Relaxed surfaces of Ti6B11Tl (R-3m)

Miller indices refer to the conventional cell with roughly a = 3.0 Å, c = 128.4 Å. A slab's termination, or an adsorbate's site, needn't be the most stable one. Unless it was free, the lattice is the bulk crystal's, which may come from another functional.

A (0001) slab (22 B, 12 Ti and 2 Tl atoms), relaxed in PBEsol:
36
Lattice="3.0333 0 0 -1.5166 2.6269 0 0 0 54.3299" pbc="T T F"
Tl 0 0 7.288
Ti 1.517 0.876 9.75
B 0 0 11.258
B 0 1.751 11.255
Ti 1.517 0.876 12.855
B 0 0 14.448
B 0 1.751 14.448
Ti 1.517 0.876 16.042
B 0 0 17.628
B 0 1.751 17.628
Ti 1.517 0.876 19.217
B 0 0 20.807
B 0 1.751 20.807
Ti 1.517 0.876 22.397
B 0 0 23.986
B 0 1.751 23.986
Ti 1.517 0.876 25.575
B 0 0 27.165
B 0 1.751 27.165
Ti 1.517 0.876 28.755
B 0 0 30.344
B 0 1.751 30.344
Ti 1.517 0.876 31.933
B 0 0 33.523
B 0 1.751 33.523
Ti 1.517 0.876 35.113
B 0 0 36.702
B 0 1.751 36.702
Ti 1.517 0.876 38.288
B 0 0 39.882
B 0 1.751 39.882
Ti 1.517 0.876 41.475
B 0 0 43.075
B 0 1.751 43.072
Ti 1.517 0.876 44.58
Tl 0 1.751 47.042

A (0 1 -1 20) slab (110 B, 60 Ti and 10 Tl atoms), relaxed in PBEsol with the first 59 atoms held:
180
Lattice="3.0333 0 0 0 46.0016 0 0 0 26.71" pbc="T T F"
B 0 2.543 11.236
B 1.517 9.423 11.227
B 1.517 41.668 11.245
B 1.517 27.912 11.264
B 0 34.791 11.255
B 1.517 2.21 12.045
B 0 9.089 12.036
B 0 27.578 12.073
B 1.517 34.458 12.064
B 0 41.335 12.055
Ti 0 0.407 12.25
Ti 1.517 7.282 12.239
Ti 0 14.106 12.208
Tl 1.517 16.656 12.311
Ti 1.517 25.771 12.276
Ti 0 32.654 12.269
Ti 1.517 39.532 12.26
B 0 5.483 12.446
B 1.517 12.38 12.444
B 0 23.962 12.478
B 1.517 30.852 12.474
B 0 37.73 12.465
B 1.517 44.606 12.455
B 1.517 5.149 13.255
B 0 12.039 13.251
B 1.517 23.621 13.285
B 0 30.518 13.283
B 1.517 37.396 13.274
B 0 44.273 13.264
Tl 1.517 19.345 13.418
Ti 0 3.347 13.46
Ti 1.517 10.23 13.453
Ti 0 21.895 13.521
Ti 1.517 28.719 13.49
Ti 0 35.595 13.479
Ti 1.517 42.471 13.469
B 1.517 1.543 13.665
B 0 8.423 13.656
B 0 26.912 13.693
B 1.517 33.791 13.684
B 0 40.668 13.674
B 0 1.21 14.474
B 1.517 8.089 14.465
B 1.517 26.578 14.502
B 0 33.458 14.493
B 1.517 40.335 14.484
Ti 1.517 13.106 14.637
Ti 0 6.282 14.668
Tl 0 15.656 14.74
Ti 0 24.771 14.705
Ti 1.517 31.654 14.698
Ti 0 38.532 14.689
Ti 1.517 45.408 14.679
B 1.517 4.483 14.875
B 0 11.38 14.873
B 1.517 22.962 14.907
B 0 29.852 14.903
B 1.517 36.73 14.894
B 0 43.606 14.884
Tl 1.517 18.643 6.832
Ti 0 15.992 7.313
Ti 0 2.284 7.525
Ti 1.517 9.167 7.516
Ti 0 34.534 7.544
Ti 1.517 41.409 7.534
B 1.517 14.441 7.643
Tl 1.517 21.574 7.632
Ti 1.517 27.682 7.553
B 1.517 0.646 7.676
B 0 7.53 7.668
B 0 26.045 7.707
B 1.517 32.897 7.696
B 0 39.77 7.685
B 0 0.21 8.335
B 1.517 7.093 8.327
B 0 13.99 8.316
B 1.517 25.602 8.349
B 1.517 39.335 8.344
B 0 32.462 8.354
Ti 0 5.336 8.658
Ti 1.517 12.22 8.65
Ti 0 23.902 8.675
Ti 1.517 30.707 8.688
Ti 0 37.58 8.677
Ti 1.517 44.456 8.667
B 1.517 3.524 8.788
B 0 10.405 8.781
B 0 28.905 8.824
B 1.517 35.772 8.809
B 0 42.647 8.799
B 0 3.192 9.601
B 1.517 10.077 9.594
Tl 0 17.742 9.625
B 1.517 28.568 9.635
B 0 35.44 9.622
B 1.517 42.316 9.612
Ti 0 8.281 9.844
Ti 1.517 15.121 9.777
Ti 1.517 1.402 9.853
Ti 0 26.784 9.885
Ti 1.517 33.651 9.873
Ti 0 40.527 9.863
B 1.517 6.47 10.013
B 0 13.394 10.004
B 1.517 24.962 10.04
B 0 31.84 10.042
B 1.517 38.715 10.032
B 0 45.592 10.022
Tl 0 20.499 10.537
B 0 6.136 10.817
B 1.517 13.037 10.808
B 0 24.629 10.848
B 1.517 31.506 10.847
B 0 38.381 10.837
B 1.517 45.258 10.827
Ti 1.517 4.339 11.017
Ti 0 11.23 11.01
Ti 1.517 36.585 11.038
Ti 0 43.462 11.027
Ti 1.517 22.906 11.064
Ti 0 29.714 11.05
B 0 4.151 15.68
B 1.517 11.052 15.676
B 0 22.592 15.712
B 1.517 29.516 15.707
B 0 36.396 15.697
B 1.517 43.273 15.688
Ti 1.517 2.356 15.847
Ti 0 9.244 15.836
Ti 1.517 20.866 15.928
Ti 0 27.723 15.877
Ti 1.517 34.602 15.866
Ti 0 41.48 15.856
B 0 0.563 16.097
B 1.517 7.448 16.087
Tl 0 18.237 16.088
B 1.517 25.921 16.126
B 0 32.808 16.117
B 1.517 39.687 16.107
B 1.517 0.244 16.923
B 0 7.124 16.913
B 0 25.6 16.95
B 1.517 32.49 16.942
B 0 39.368 16.932
Ti 0 12.119 17.027
Ti 1.517 5.292 17.073
Ti 1.517 23.755 17.113
Ti 0 30.654 17.1
Ti 1.517 37.534 17.09
Ti 0 44.411 17.08
B 0 3.51 17.344
B 1.517 10.44 17.376
B 0 21.937 17.362
B 1.517 28.871 17.369
B 0 35.754 17.361
B 1.517 42.632 17.351
Tl 1.517 14.529 17.818
B 1.517 3.12 18.029
B 0 10.008 18.004
B 1.517 35.367 18.049
B 0 42.245 18.04
B 1.517 21.522 18.074
B 0 28.483 18.059
Ti 0 1.466 18.244
Ti 1.517 8.345 18.231
Ti 1.517 26.827 18.271
Ti 0 33.712 18.263
Ti 1.517 40.59 18.254
Ti 0 19.985 18.405
B 0 6.48 18.596
B 0 24.945 18.632
B 1.517 31.836 18.625
B 0 38.715 18.616
B 1.517 45.593 18.606
Tl 1.517 17.366 18.853
B 1.517 6.241 19.073
B 1.517 24.704 19.106
B 0 31.588 19.098
B 1.517 38.464 19.088
B 0 45.343 19.078

A (1 0 -1 22) slab (110 B, 60 Ti and 10 Tl atoms), relaxed in PBEsol with the first 68 atoms held:
180
Lattice="3.0333 0 0 0 46.6963 0 0 0 26.7755" pbc="T T F"
B 0 5.102 11.211
B 1.517 41.287 11.165
Ti 0 43.097 11.307
B 0 34.414 11.394
B 1.517 44.906 11.449
Ti 1.517 36.223 11.536
Tl 0 12.752 11.592
B 1.517 27.541 11.623
B 0 38.032 11.678
Ti 0 29.351 11.764
B 0 20.665 11.853
B 1.517 31.159 11.907
B 1.517 5.456 12.012
Ti 1.517 22.48 11.992
B 0 24.285 12.136
Ti 0 7.197 12.185
Ti 0 15.658 12.198
B 0 45.266 12.247
Ti 1.517 0.376 12.39
B 1.517 17.399 12.371
B 0 2.19 12.53
B 1.517 38.393 12.476
Ti 0 40.201 12.618
B 0 31.52 12.705
Tl 0 10.103 12.791
Ti 1.517 33.328 12.847
B 1.517 42.01 12.76
B 1.517 24.646 12.934
B 0 35.137 12.989
Ti 0 26.454 13.076
B 0 17.753 13.172
B 1.517 28.264 13.218
B 1.517 2.55 13.328
Ti 1.517 19.575 13.308
B 0 21.389 13.447
Ti 0 4.364 13.468
B 1.517 6.186 13.604
B 0 42.371 13.558
Ti 1.517 44.181 13.699
B 1.517 35.498 13.787
B 0 45.989 13.842
Ti 0 37.307 13.929
Tl 1.517 13.836 13.984
B 0 28.625 14.015
B 1.517 39.115 14.071
B 1.517 21.749 14.246
Ti 1.517 30.435 14.157
B 0 32.243 14.3
B 0 6.54 14.405
Ti 0 23.563 14.385
B 1.517 25.369 14.529
Ti 1.517 8.281 14.578
Ti 1.517 16.742 14.591
B 1.517 46.35 14.64
Ti 0 1.459 14.783
B 0 18.483 14.764
B 1.517 3.274 14.923
B 0 39.476 14.869
Ti 1.517 41.284 15.011
B 1.517 32.604 15.097
Tl 1.517 11.187 15.184
Ti 0 34.412 15.24
B 0 43.094 15.153
B 0 25.73 15.327
B 1.517 36.221 15.382
Ti 1.517 27.538 15.469
B 1.517 18.836 15.565
B 0 29.348 15.611
Tl 0 5.499 7.086
Ti 0 13.707 7.395
B 0 22.253 7.602
B 1.517 15.225 7.659
Ti 1.517 45.012 7.734
B 1.517 36.363 7.764
B 0 46.649 7.833
Ti 0 38.022 7.881
B 0 29.48 7.996
B 1.517 22.514 8.069
Ti 1.517 31.134 8.106
B 1.517 39.765 8.069
B 0 15.687 8.328
B 0 32.826 8.29
Ti 0 24.402 8.354
B 1.517 0.418 8.467
B 1.517 26.028 8.524
Tl 1.517 11.507 8.562
Ti 1.517 17.479 8.593
B 0 19.168 8.74
B 0 40.216 8.694
Ti 0 2.189 8.755
B 1.517 3.919 8.874
B 1.517 33.324 8.898
Ti 1.517 42.007 8.974
B 0 43.818 9.045
B 0 26.511 9.139
Ti 0 35.172 9.091
Ti 1.517 28.316 9.337
B 1.517 36.974 9.333
B 1.517 19.582 9.415
B 0 4.372 9.558
Ti 0 21.385 9.627
B 0 30.102 9.563
B 1.517 23.222 9.726
Ti 1.517 6.079 9.831
Ti 1.517 14.573 9.804
B 1.517 44.183 9.844
Tl 1.517 8.941 10.012
B 0 16.345 9.968
Ti 0 45.981 10.035
B 1.517 1.109 10.134
B 0 37.321 10.108
B 1.517 30.456 10.337
Ti 1.517 39.127 10.266
B 0 40.924 10.359
B 0 23.583 10.535
Ti 0 32.261 10.497
B 1.517 34.071 10.56
Ti 1.517 25.39 10.72
B 1.517 16.684 10.777
B 0 27.207 10.801
B 0 1.47 10.934
Ti 0 18.494 10.96
Ti 1.517 3.279 11.093
B 1.517 20.298 11.057
B 0 3.641 15.719
Ti 0 20.66 15.683
Ti 1.517 5.445 15.815
B 1.517 22.469 15.841
B 0 7.255 15.999
B 1.517 43.429 15.974
Ti 0 45.246 16.055
B 1.517 0.356 16.24
B 0 36.564 16.215
Ti 1.517 38.374 16.279
B 1.517 29.711 16.417
B 0 40.179 16.438
Ti 0 31.508 16.509
B 0 22.829 16.641
Ti 1.517 24.654 16.741
B 1.517 33.314 16.668
B 1.517 7.594 16.807
Tl 0 14.997 16.764
Ti 0 17.86 16.945
B 0 26.452 16.931
B 0 0.717 17.049
Ti 0 9.366 16.971
Ti 1.517 2.554 17.148
B 1.517 19.567 17.218
B 1.517 40.533 17.213
B 0 4.357 17.36
B 0 33.661 17.443
Ti 0 42.319 17.438
B 1.517 44.124 17.636
B 1.517 26.817 17.73
Ti 1.517 35.463 17.685
Ti 0 28.628 17.802
B 0 20.02 17.901
B 0 37.311 17.877
B 1.517 4.771 18.036
Ti 1.517 21.75 18.02
B 1.517 30.419 18.082
Ti 0 6.46 18.182
Tl 0 12.432 18.214
B 0 23.521 18.308
B 0 44.608 18.251
B 1.517 8.252 18.448
Ti 1.517 46.233 18.421
B 1.517 37.809 18.485
B 0 1.425 18.707
B 0 30.87 18.706
Ti 0 39.501 18.669
B 1.517 41.155 18.78
B 1.517 23.986 18.943
Ti 1.517 32.614 18.894
Ti 0 25.623 19.041
B 0 34.272 19.011
B 0 8.714 19.117
B 1.517 1.686 19.174
Ti 1.517 10.232 19.38
Tl 1.517 18.44 19.69

A (0 1 -1 20) slab (110 B, 60 Ti and 10 Tl atoms), relaxed in PBEsol with the first 72 atoms held:
180
Lattice="3.0333 0 0 0 46.0016 0 0 0 28.0972" pbc="T T F"
B 0 6.149 12.01
B 1.517 13.039 12.006
B 0 24.621 12.04
B 1.517 31.519 12.038
B 0 38.396 12.029
B 1.517 45.273 12.019
Ti 1.517 4.347 12.215
Ti 0 11.23 12.208
Tl 0 20.345 12.173
Ti 0 29.719 12.245
Ti 1.517 36.595 12.234
Ti 0 43.471 12.224
Ti 1.517 22.895 12.276
B 0 2.543 12.42
B 1.517 9.423 12.411
B 1.517 27.912 12.448
B 0 34.791 12.439
B 1.517 41.668 12.429
B 1.517 2.21 13.229
B 0 9.089 13.22
B 1.517 34.458 13.248
B 0 41.335 13.239
B 0 27.578 13.257
Ti 0 0.407 13.434
Ti 1.517 7.282 13.423
Ti 0 14.106 13.392
Ti 1.517 39.532 13.444
Tl 1.517 16.656 13.495
Ti 1.517 25.771 13.46
Ti 0 32.654 13.453
B 0 5.483 13.63
B 1.517 12.38 13.628
B 0 37.73 13.649
B 1.517 44.606 13.639
B 0 23.962 13.662
B 1.517 30.852 13.658
B 1.517 5.149 14.439
B 0 12.039 14.435
B 0 44.273 14.449
B 1.517 23.621 14.469
B 0 30.518 14.468
B 1.517 37.396 14.458
Ti 0 3.347 14.644
Ti 1.517 10.23 14.637
Tl 1.517 19.345 14.602
Ti 0 21.895 14.705
Ti 1.517 28.719 14.674
Ti 0 35.595 14.663
Ti 1.517 42.471 14.654
B 1.517 1.543 14.849
B 0 8.423 14.84
B 0 26.912 14.877
B 1.517 33.791 14.868
B 0 40.668 14.858
B 1.517 8.089 15.65
B 0 1.21 15.658
B 1.517 26.578 15.686
B 0 33.458 15.678
B 1.517 40.335 15.668
Ti 1.517 13.106 15.821
Ti 0 6.282 15.853
Tl 0 15.656 15.924
Ti 0 24.771 15.889
Ti 1.517 31.654 15.882
Ti 0 38.532 15.873
Ti 1.517 45.408 15.863
B 1.517 4.483 16.059
B 0 11.38 16.058
B 1.517 22.962 16.091
B 0 29.852 16.087
B 1.517 36.73 16.078
B 0 43.606 16.068
Ti 0 13.09 7.468
B 1.517 11.464 7.642
B 0 4.416 7.814
B 1.517 43.511 7.819
Tl 1.517 18.558 8.041
B 1.517 4.173 8.289
B 0 11.02 8.29
B 0 43.274 8.297
Ti 0 16.004 8.519
Ti 1.517 9.236 8.635
Ti 0 2.293 8.65
B 1.517 14.314 8.735
Ti 0 34.541 8.728
Ti 1.517 41.402 8.658
B 0 7.561 8.848
B 1.517 0.638 8.864
B 1.517 32.919 8.884
B 0 39.743 8.885
Tl 1.517 21.405 9.016
B 0 25.804 9.071
B 0 0.246 9.549
B 1.517 7.157 9.537
B 0 32.467 9.531
B 1.517 39.319 9.531
B 0 13.99 9.557
B 1.517 25.571 9.551
Ti 0 5.36 9.806
Ti 1.517 12.215 9.821
Ti 1.517 44.463 9.817
Ti 0 23.771 9.918
Ti 1.517 30.681 9.874
Ti 0 37.575 9.87
B 1.517 3.521 9.974
B 0 10.388 9.977
B 1.517 35.775 10.001
B 0 42.631 9.981
B 0 28.994 10.076
B 0 3.197 10.797
B 1.517 10.073 10.794
Tl 0 17.761 10.828
B 1.517 28.586 10.772
B 0 35.443 10.811
B 1.517 42.307 10.804
Ti 1.517 15.124 10.899
Ti 1.517 1.401 11.046
Ti 0 8.282 11.035
Ti 0 26.785 11.041
Ti 1.517 33.657 11.062
Ti 0 40.513 11.052
B 1.517 6.493 11.201
B 0 13.391 11.214
B 1.517 24.951 11.226
B 0 31.831 11.216
B 1.517 38.718 11.222
B 0 45.606 11.213
B 0 4.169 16.881
B 1.517 11.051 16.872
B 0 22.61 16.883
B 1.517 29.511 16.898
B 0 36.406 16.885
B 1.517 43.281 16.876
Ti 1.517 2.342 17.037
Ti 0 41.47 17.047
Ti 0 9.216 17.057
Ti 0 27.721 17.062
Ti 1.517 34.61 17.056
Ti 1.517 20.877 17.198
B 0 0.555 17.287
B 1.517 7.414 17.325
Tl 0 18.24 17.268
B 1.517 25.929 17.304
B 0 32.813 17.302
B 1.517 39.681 17.296
B 0 7.007 18.022
B 1.517 0.22 18.098
B 0 25.614 18.121
B 1.517 32.485 18.124
B 0 39.352 18.106
Ti 1.517 5.32 18.224
Ti 0 12.23 18.179
Ti 1.517 37.548 18.24
Ti 0 44.416 18.228
Ti 1.517 23.787 18.277
Ti 0 30.649 18.296
B 1.517 10.431 18.547
B 0 22.011 18.54
B 0 3.533 18.565
B 1.517 28.848 18.563
B 0 35.805 18.576
B 1.517 42.66 18.565
B 0 10.198 19.026
Tl 1.517 14.598 19.075
B 1.517 3.081 19.213
B 0 28.439 19.249
B 1.517 35.381 19.222
B 0 42.225 19.223
Ti 0 1.459 19.369
B 1.517 21.688 19.363
Ti 0 33.718 19.448
Ti 1.517 40.586 19.374
Ti 1.517 26.766 19.462
Ti 0 19.997 19.579
B 0 24.982 19.808
B 1.517 31.842 19.809
Tl 1.517 17.443 20.052
B 0 31.612 20.29
B 1.517 24.538 20.456
Ti 0 22.912 20.629

A (0 1 -1 14) slab (110 B, 60 Ti and 10 Tl atoms), relaxed in PBEsol with the first 108 atoms held:
180
Lattice="3.0333 0 0 0 44.2688 0 0 0 30.802" pbc="T T F"
B 1.517 36.752 11.634
B 0 2.372 11.75
B 1.517 43.344 11.711
B 0 8.977 11.831
Ti 0 21.792 11.879
Ti 1.517 31.688 11.997
Ti 0 41.574 12.112
Ti 1.517 7.201 12.23
B 1.517 20.016 12.279
B 1.517 26.621 12.359
B 0 29.918 12.398
B 0 36.509 12.475
B 1.517 39.805 12.514
B 1.517 2.129 12.591
B 0 5.428 12.631
Ti 0 24.855 12.762
Tl 0 12.736 12.914
Ti 1.517 34.74 12.877
Ti 0 0.36 12.993
Ti 1.517 10.19 13.092
B 0 19.765 13.118
B 1.517 23.082 13.162
B 1.517 29.675 13.24
B 0 32.971 13.278
B 0 39.563 13.355
B 1.517 42.859 13.394
B 1.517 5.184 13.472
B 0 8.5 13.516
Ti 1.517 18.075 13.542
Ti 0 27.905 13.641
Tl 0 15.53 13.719
Ti 1.517 37.794 13.757
Ti 0 3.41 13.872
B 0 22.838 14.003
B 1.517 26.137 14.042
B 1.517 32.729 14.12
B 0 36.025 14.158
B 0 42.616 14.235
B 1.517 1.644 14.274
B 1.517 8.249 14.355
Ti 1.517 21.064 14.403
Ti 0 30.96 14.521
Ti 1.517 40.846 14.636
Ti 0 6.474 14.755
B 0 19.289 14.803
B 0 25.894 14.884
B 1.517 29.191 14.922
B 1.517 35.782 15
B 0 39.078 15.038
B 0 1.401 15.115
B 1.517 4.7 15.155
Ti 1.517 24.128 15.286
Tl 1.517 12.008 15.438
Ti 0 34.013 15.401
Ti 1.517 43.902 15.517
Ti 0 9.462 15.616
B 1.517 19.038 15.642
B 0 22.354 15.686
B 0 28.948 15.764
B 1.517 32.244 15.802
B 1.517 38.835 15.879
B 0 42.132 15.918
B 0 4.456 15.996
B 1.517 7.772 16.04
Ti 0 17.348 16.066
Tl 1.517 14.802 16.244
Ti 1.517 27.178 16.165
Ti 0 37.066 16.281
Ti 1.517 2.682 16.396
B 1.517 22.11 16.527
B 0 25.409 16.567
B 0 32.001 16.644
B 1.517 35.297 16.682
B 0 0.917 16.798
B 1.517 41.889 16.759
B 0 7.522 16.879
Ti 0 20.337 16.927
Ti 1.517 30.233 17.045
Ti 0 40.119 17.161
Ti 1.517 5.746 17.279
B 1.517 18.561 17.327
B 1.517 25.166 17.408
B 0 28.463 17.447
B 0 35.055 17.524
B 1.517 0.674 17.64
B 1.517 38.351 17.562
B 0 3.973 17.679
Ti 0 23.401 17.81
Ti 1.517 33.285 17.925
Tl 0 11.281 17.963
Ti 0 43.174 18.041
Ti 1.517 8.735 18.14
B 0 18.311 18.166
B 1.517 21.627 18.21
B 1.517 28.22 18.288
B 0 31.516 18.327
B 0 38.108 18.404
B 1.517 41.404 18.442
B 1.517 3.729 18.52
B 0 7.045 18.564
Ti 1.517 16.621 18.59
Ti 0 26.45 18.689
Tl 0 14.075 18.768
Ti 1.517 36.339 18.805
Ti 0 1.955 18.92
B 0 21.383 19.051
B 1.517 24.682 19.091
B 1.517 31.274 19.168
B 0 31.243 7.627
B 1.517 31.097 8.133
Ti 0 29.257 8.671
B 1.517 27.634 9.079
B 0 37.394 9.386
Ti 0 32.358 9.549
Ti 0 7.835 9.841
B 0 27.269 9.758
B 1.517 30.607 9.869
B 1.517 37.248 9.907
Tl 1.517 13.345 10.006
B 0 20.619 10.029
B 1.517 6.222 10.168
Ti 1.517 25.539 10.298
Ti 0 35.451 10.424
Tl 1.517 16.264 10.535
B 1.517 20.439 10.538
Ti 0 10.869 10.623
B 0 23.89 10.688
B 0 30.375 10.719
B 1.517 33.693 10.745
B 0 5.844 10.869
B 1.517 9.206 10.978
Ti 0 18.705 11.096
B 0 43.554 11.14
Ti 1.517 28.616 11.156
Ti 0 38.494 11.307
Ti 1.517 4.085 11.413
B 1.517 23.565 11.425
B 0 26.837 11.508
B 0 33.455 11.577
B 0 34.57 19.224
B 1.517 0.205 19.327
B 0 41.166 19.266
B 1.517 6.805 19.409
Ti 1.517 19.607 19.412
Ti 0 29.531 19.496
Ti 1.517 39.415 19.677
Ti 0 5.002 19.791
B 0 24.341 19.847
B 0 17.865 19.853
B 1.517 34.333 20.055
B 0 37.641 20.087
B 0 44.249 20.174
B 1.517 3.244 20.257
Ti 1.517 22.698 20.265
Ti 0 32.573 20.379
Ti 1.517 42.46 20.52
Ti 0 8.104 20.588
B 1.517 17.62 20.697
B 0 20.958 20.803
B 1.517 30.778 20.896
B 1.517 37.401 20.928
B 0 2.923 20.997
B 0 40.715 20.967
B 1.517 6.363 21.142
Tl 1.517 10.549 21.15
Ti 0 15.955 21.05
Ti 0 35.661 21.264
Ti 1.517 1.27 21.382
B 0 30.63 21.417
B 1.517 20.586 21.498
B 0 6.175 21.645
Tl 1.517 13.475 21.674
Ti 0 18.98 21.835
B 1.517 40.485 21.81
B 0 43.802 21.918
Ti 0 38.718 22.132
B 1.517 43.422 22.609
B 1.517 36.914 22.656
Ti 0 41.836 22.946
B 0 36.774 23.177

A (0 1 -1 17) slab (110 B, 60 Ti and 10 Tl atoms), relaxed in PBEsol with the first 96 atoms held:
180
Lattice="3.0333 0 0 1.5166 45.067 0 0 0 29.6426" pbc="T T F"
B 3.033 17.62 11.635
Ti 1.517 36.155 11.627
B 1.517 31.077 11.705
Ti 3.033 7.764 11.896
Tl 1.517 10.315 11.862
B 3.033 34.366 11.929
B 3.033 2.744 11.995
Ti 3.033 29.289 12.007
B 3.033 24.21 12.085
B 1.517 6.053 12.225
Ti 1.517 0.951 12.295
B 1.517 27.5 12.309
Ti 1.517 22.425 12.388
B 3.033 40.943 12.375
B 1.517 17.323 12.458
B 1.517 44.232 12.598
B 3.033 20.631 12.688
Ti 1.517 39.153 12.676
Tl 1.517 13.06 12.822
Ti 3.033 15.612 12.787
B 1.517 34.076 12.755
B 3.033 5.755 13.049
B 3.033 37.365 12.978
B 3.033 27.21 13.135
Ti 3.033 32.288 13.057
Ti 1.517 3.96 13.348
Ti 1.517 25.42 13.437
B 1.517 30.499 13.359
B 3.033 43.943 13.425
B 1.517 20.341 13.514
B 3.033 2.167 13.649
B 3.033 23.632 13.739
Ti 1.517 42.154 13.726
Ti 3.033 18.547 13.815
B 1.517 37.076 13.805
B 3.033 40.365 14.028
B 1.517 16.752 14.114
Ti 3.033 35.287 14.106
B 3.033 30.21 14.185
Tl 3.033 9.448 14.341
Ti 1.517 6.896 14.376
B 1.517 33.498 14.408
B 1.517 1.876 14.475
Ti 1.517 28.422 14.487
B 1.517 23.342 14.565
B 3.033 5.185 14.705
Ti 3.033 0.083 14.775
B 3.033 26.632 14.788
B 3.033 16.455 14.938
Ti 3.033 21.557 14.868
B 1.517 40.075 14.854
B 3.033 43.365 15.078
B 1.517 19.764 15.168
B 3.033 33.209 15.234
Ti 3.033 38.285 15.156
Tl 3.033 12.192 15.302
Ti 1.517 14.744 15.267
B 1.517 4.888 15.528
Ti 1.517 31.42 15.536
B 1.517 36.497 15.458
B 1.517 26.342 15.615
Ti 3.033 3.093 15.828
B 3.033 29.631 15.838
Ti 3.033 24.553 15.916
B 1.517 43.075 15.904
B 3.033 19.473 15.994
B 1.517 1.299 16.128
B 1.517 22.764 16.218
Ti 3.033 41.287 16.206
Ti 1.517 17.68 16.294
B 3.033 36.208 16.284
B 1.517 39.497 16.507
B 3.033 15.885 16.594
Ti 1.517 34.419 16.586
B 1.517 29.342 16.664
Tl 1.517 8.58 16.821
Ti 3.033 6.028 16.855
B 3.033 32.631 16.888
B 3.033 1.009 16.954
B 3.033 22.475 17.044
Ti 3.033 27.554 16.966
B 1.517 4.317 17.184
Ti 1.517 20.689 17.347
B 1.517 25.764 17.268
B 3.033 39.207 17.334
Ti 3.033 44.282 17.254
B 1.517 15.587 17.417
B 3.033 18.896 17.647
Ti 1.517 37.418 17.635
B 1.517 42.497 17.557
Ti 3.033 13.876 17.746
B 1.517 32.341 17.714
Tl 1.517 11.325 17.781
B 3.033 35.63 17.937
B 3.033 4.02 18.008
Ti 3.033 30.552 18.016
B 1.517 29.1 7.607
B 3.033 28.891 8.093
Ti 3.033 33.944 8.23
Ti 1.517 5.585 8.525
B 1.517 32.318 8.471
Ti 1.517 27.035 8.554
B 3.033 3.961 8.768
B 3.033 25.412 8.872
Tl 3.033 11.078 8.995
B 3.033 31.948 9.185
Ti 3.033 36.972 9.268
B 1.517 3.55 9.439
B 1.517 18.366 9.432
B 1.517 35.234 9.448
Ti 1.517 8.564 9.479
B 1.517 25.003 9.534
Ti 1.517 30.168 9.547
B 3.033 6.881 9.737
Tl 3.033 13.971 9.688
B 3.033 28.338 9.81
Ti 3.033 1.787 9.879
B 3.033 18.153 9.926
Ti 3.033 23.245 9.968
B 1.517 0.11 10.183
B 1.517 21.579 10.264
B 3.033 34.937 10.275
Ti 3.033 39.972 10.325
Ti 1.517 16.386 10.378
B 1.517 38.237 10.486
B 1.517 6.589 10.566
B 1.517 28.057 10.65
Ti 1.517 33.166 10.618
Ti 3.033 4.823 10.907
B 3.033 31.371 10.881
B 1.517 44.763 10.859
B 3.033 21.216 10.984
Ti 3.033 26.275 10.995
B 1.517 3.01 11.158
B 1.517 24.475 11.249
Ti 1.517 19.434 11.348
B 3.033 37.94 11.319
Ti 3.033 43.036 11.297
B 1.517 41.224 11.538
B 3.033 25.478 18.101
Ti 1.517 2.208 18.293
Ti 1.517 23.679 18.339
B 1.517 28.774 18.372
B 3.033 42.241 18.391
B 1.517 18.631 18.485
Ti 1.517 40.45 18.643
B 3.033 0.428 18.657
Ti 3.033 16.817 18.735
B 3.033 21.941 18.781
B 1.517 35.353 18.775
Ti 3.033 33.58 19.025
B 3.033 38.676 18.993
B 1.517 15.052 19.076
B 3.033 28.4 19.096
Ti 1.517 5.254 19.265
Ti 1.517 26.773 19.314
B 1.517 0.068 19.378
B 1.517 31.736 19.419
B 1.517 21.53 19.461
B 3.033 3.487 19.717
Ti 1.517 43.473 19.672
Ti 3.033 19.856 19.765
B 1.517 38.41 19.836
B 3.033 14.759 19.906
Tl 3.033 7.668 19.955
B 3.033 31.579 19.965
Ti 3.033 36.616 20.085
B 3.033 41.72 20.105
B 1.517 3.273 20.211
Ti 1.517 13.076 20.163
B 1.517 18.088 20.202
B 1.517 34.775 20.468
Tl 3.033 10.562 20.647
B 1.517 41.315 20.767
B 3.033 17.677 20.874
B 3.033 34.589 21
Ti 1.517 16.054 21.118
Ti 3.033 39.702 21.095
B 1.517 37.877 21.559
B 3.033 37.64 22.044
